Relaxed surfaces of CdAs2Sn (P2/m)

Miller indices refer to the conventional cell with roughly a = 7.4 Å, b = 4.3 Å, c = 7.0 Å, beta = 91.4°. A slab's termination, or an adsorbate's site, needn't be the most stable one. Unless it was free, the lattice is the bulk crystal's, which may come from another functional.

A (100) slab (8 As, 4 Cd and 4 Sn atoms), relaxed in r2SCAN+rVV10:
16
Lattice="4.2645 0 0 0 6.9912 0 0 0 27.5046" pbc="T T F"
As 0 1.698 7.063
Sn 2.132 2.517 8.416
Cd 0 6.454 8.41
As 2.132 5.096 9.061
As 2.132 1.727 10.945
Sn 2.132 4.27 11.562
Cd 0 0.694 12.011
As 0 5.166 12.83
As 0 1.453 14.674
Cd 0 5.925 15.494
Sn 2.132 2.349 15.942
As 2.132 4.892 16.559
As 2.132 1.523 18.444
Cd 0 0.166 19.095
Sn 2.132 4.103 19.088
As 0 4.921 20.442

A (112) slab (20 As, 10 Cd and 10 Sn atoms), relaxed in r2SCAN+rVV10:
40
Lattice="8.5538 0 0 -4.1002 10.2376 0 0 0 27.2023" pbc="T T F"
As 1.889 4.381 7.431
Sn 4.976 2.01 7.54
As 4.301 4.674 7.562
Cd 0.898 6.217 8.926
As 7.509 1.874 8.968
As 3.34 1.245 9.522
Cd 3.74 9.687 9.478
Sn 1.35 2.927 9.576
Sn 4.901 5.621 9.943
As -1.337 6.961 10.02
As 2.923 7.38 10.226
Cd 5.698 1.779 10.964
Cd -1.399 9.39 10.988
As 1.315 4.124 11.98
As 5.48 4.162 12.057
Sn -0.86 5.568 12.226
As -3.513 9.869 12.529
Sn 2.8 8.423 12.64
As 0.763 10.046 12.604
Cd 0.573 2.078 13.487
Cd 3.475 4.46 13.715
As -0.816 6.729 14.598
Sn -2.853 8.352 14.563
As 3.46 6.906 14.673
Sn 4.908 0.97 14.976
As 7.121 2.376 15.145
As 2.732 2.414 15.223
Cd -1.651 4.758 16.238
Cd 1.346 7.385 16.214
As -2.976 9.395 16.977
As 1.284 9.814 17.182
Sn 7.7 0.916 17.26
Sn 2.697 3.61 17.627
As 0.707 5.293 17.68
Cd 4.761 7.088 17.724
As 5.092 4.663 18.235
Cd 3.149 0.321 18.277
As -0.254 1.864 19.641
Sn -0.929 4.528 19.663
As 2.158 2.157 19.772

A (010) slab (20 As, 10 Cd and 10 Sn atoms), relaxed in r2SCAN+rVV10:
40
Lattice="6.9912 0 0 -0.1859 7.4126 0 0 0 35.7025" pbc="T T F"
As 3.944 5.219 7.668
Sn 4.099 2.667 8.291
Cd 6.165 1.004 9.086
As 1.8 1.35 9.086
Cd 1.957 6.141 9.105
As 5.693 5.815 9.256
As 5 2.653 11.154
Sn 2.418 2.266 11.443
As 1.841 4.842 11.404
Sn 4.461 5.229 11.546
Cd 6.069 1.739 13.398
As 1.602 0.976 13.555
Cd 0.789 5.704 13.611
As 5.253 6.486 13.688
As 5.082 2.777 15.582
Sn 2.529 2.187 15.681
As 1.723 4.674 15.803
Sn 4.278 5.267 15.795
Cd 6.163 1.78 17.729
As 1.653 0.884 17.785
As 5.153 6.529 17.918
Cd 0.642 5.632 17.973
Sn 2.528 2.146 19.908
As 5.082 2.738 19.9
Sn 4.277 5.226 20.021
As 1.723 4.636 20.121
As 1.552 0.927 22.014
Cd 6.016 1.709 22.092
As 5.203 6.437 22.147
Cd 0.736 5.673 22.304
Sn 2.344 2.183 24.156
As 4.964 2.571 24.299
Sn 4.388 5.146 24.259
As 1.806 4.759 24.549
As 1.113 1.597 26.446
Cd 4.848 1.272 26.597
As 5.005 6.063 26.616
Cd 0.64 6.408 26.617
Sn 2.706 4.745 27.412
As 2.861 2.194 28.034

A (013) slab (36 As, 18 Cd and 18 Sn atoms), relaxed in r2SCAN+rVV10:
72
Lattice="7.4149 0 0 0.1753 14.5781 0 0 0 33.7005" pbc="T T F"
As 4.847 0.792 6.998
As 1.211 3.439 7.582
Sn 2.593 1.33 8.062
Cd 6.134 2.796 8.066
As 6.205 11.779 8.879
As 4.76 4.731 9.182
Sn 5.368 14.141 9.337
As 1.247 7.084 9.582
Sn 2.167 4.637 9.757
As 2.755 14.097 9.895
Cd 1.127 12.054 9.956
Cd 6.158 6.719 10.071
As 6.291 1.16 11.2
As 4.721 8.471 11.319
Cd 5.629 10.91 11.271
Sn 5.068 3.493 11.497
Sn 2.155 8.171 11.79
Cd 1.532 0.82 11.938
As 2.501 3.246 11.989
As 0.899 10.479 12.096
As 6.332 4.944 13.318
As 4.627 12.187 13.31
Cd 5.637 14.567 13.439
Sn 5.101 7.279 13.604
Sn 2.108 11.873 13.965
Cd 1.572 4.506 14.07
As 2.55 6.912 14.078
As 0.879 14.205 14.157
As 4.427 1.371 15.386
As 6.353 8.668 15.449
Cd 5.45 3.752 15.512
Sn 5.154 11.001 15.584
Sn 1.91 1.015 16.047
Cd 1.607 8.27 16.066
As 2.638 10.647 16.229
As 0.68 3.334 16.26
As 6.384 12.419 17.441
As 4.426 5.107 17.471
Cd 5.457 7.484 17.634
Sn 4.979 0.16 17.653
Sn 1.91 4.753 18.117
Cd 1.615 12.001 18.189
As 0.711 7.085 18.251
As 2.638 14.382 18.314
As 6.185 1.548 19.543
As 4.514 8.841 19.622
Cd 5.492 11.248 19.63
Sn 4.956 3.881 19.736
Sn 1.964 8.475 20.096
Cd 1.427 1.187 20.261
As 2.437 3.566 20.391
As 0.733 10.809 20.383
As 6.166 5.274 21.605
As 4.563 12.507 21.712
Cd 5.357 0.355 21.762
Sn 4.909 7.583 21.91
Sn 1.997 12.26 22.203
Cd 1.436 4.843 22.429
As 2.344 7.283 22.382
As 0.598 0.015 22.5
Cd 0.907 9.035 23.63
Cd 5.937 3.7 23.744
As 4.31 1.657 23.805
Sn 4.898 11.116 23.943
As 5.817 8.669 24.119
Sn 1.696 1.612 24.364
As 2.304 11.022 24.519
As 0.859 3.974 24.821
Cd 0.931 12.957 25.634
Sn 4.472 14.423 25.639
As 5.853 12.315 26.118
As 2.042 0.383 26.703

A (12-1) slab (36 As, 18 Cd and 18 Sn atoms), relaxed in r2SCAN+rVV10:
72
Lattice="10.0627 0 0 0.6066 11.1479 0 0 0 32.6182" pbc="T T F"
As 8.91 0.698 7.55
As 9.893 2.952 7.903
As 5.478 2.701 8.028
As 2.953 6.313 8.818
Sn 7.671 3.791 9.034
Cd 1.104 10.462 8.987
Sn 6.753 0.755 9.22
Cd 5.25 7.426 9.272
Cd 4.139 4.144 9.805
As 6.029 9.817 10.124
Cd 0.691 3.038 10.401
As 6.741 5.643 10.532
As 9.795 8.578 10.452
Sn 3.458 10.361 10.607
Sn 1.891 7.136 11.022
As 8.101 1.897 11.202
Sn 8.65 6.68 11.897
As 1.674 1.095 11.953
Cd 9.99 10.723 12.007
As 0.664 5.091 12.135
As 4.328 4.003 12.497
Cd 6.329 9.657 12.734
As 3.464 8.467 12.755
Sn 6.558 2.755 13.086
Sn 3.185 2.052 13.86
Cd 4.683 6.204 13.855
As 7.128 7.445 13.897
As 5.406 0.662 14.17
As 9.842 10.473 14.59
Cd 0.758 4.871 14.739
As 8.188 3.819 14.86
Sn 2.045 9.186 14.942
Sn 8.71 8.408 15.743
Cd 9.136 1.589 15.897
As 1.674 2.677 15.895
As 0.9 7.087 16.127
As 4.435 5.828 16.491
Cd 5.655 0.178 16.721
As 3.661 10.238 16.723
Sn 6.687 4.507 16.876
Sn 3.29 3.729 17.676
As 7.209 9.096 17.758
Cd 4.577 8.044 17.879
As 5.555 2.441 18.028
As 9.385 1.105 18.448
As 8.27 5.47 18.721
Cd 0.651 6.711 18.763
Sn 2.15 10.863 18.758
Sn 8.84 10.16 19.532
Cd 9.068 3.258 19.885
As 1.871 4.448 19.863
As 1.007 8.912 20.121
As 4.67 7.824 20.484
Cd 5.408 2.192 20.611
As 3.054 0.672 20.665
Sn 6.747 6.235 20.721
As 7.296 11.018 21.416
Sn 3.443 5.779 21.596
Sn 1.876 2.554 22.011
As 8.656 7.272 22.086
As 5.602 4.337 22.167
Cd 4.644 9.877 22.217
As 9.369 3.098 22.494
Cd 1.196 8.771 22.813
Cd 10.147 5.489 23.347
Sn 8.037 1.012 23.398
Cd 4.23 2.453 23.632
Sn 7.726 9.124 23.584
As 2.382 6.602 23.8
As 9.919 10.214 24.59
As 5.504 9.963 24.715
As 5.881 1.07 25.068

A (012) slab (24 As, 12 Cd and 12 Sn atoms), relaxed in r2SCAN+rVV10:
48
Lattice="7.4149 0 0 0.1753 11.0268 0 0 0 30.5076" pbc="T T F"
As 4.762 0.294 6.946
Sn 2.523 0.623 8.129
As 1.117 2.778 8.077
As 6.207 7.479 8.168
Cd 6.013 2.095 8.36
Sn 5.35 9.717 9.04
Cd 1.103 7.553 9.33
As 2.749 9.557 9.636
As 4.673 3.744 9.887
Cd 5.558 6.16 10.322
Sn 2.115 3.451 10.446
As 6.491 10.943 11.146
As 0.829 5.632 11.164
Sn 5.104 2.153 11.917
Cd 1.706 10.399 11.911
As 2.555 1.722 12.395
As 4.582 7.038 12.58
Cd 5.594 9.373 13.09
Sn 2.079 6.626 13.252
As 0.82 8.859 13.866
As 6.376 3.188 13.973
Cd 1.626 2.694 14.61
Sn 5.164 5.442 14.578
As 2.66 4.994 15.231
As 4.58 10.367 15.276
Cd 5.438 1.64 15.898
Sn 2.076 9.919 15.93
As 0.688 1.146 16.534
As 6.419 6.503 16.642
Sn 5.161 8.735 17.256
Cd 1.646 5.989 17.418
As 2.658 8.323 17.928
As 4.509 2.613 18.112
Sn 1.96 2.182 18.591
Cd 5.533 4.963 18.597
As 6.41 9.729 19.343
As 0.749 4.418 19.362
Sn 4.949 0.883 20.061
Cd 1.682 9.202 20.186
As 2.391 0.591 20.621
As 4.491 5.804 20.871
Cd 6.136 7.808 21.177
Sn 1.89 5.644 21.467
Cd 1.052 2.239 22.147
As 1.033 7.882 22.339
As 5.948 1.556 22.431
Sn 4.542 3.711 22.378
As 2.302 4.041 23.561
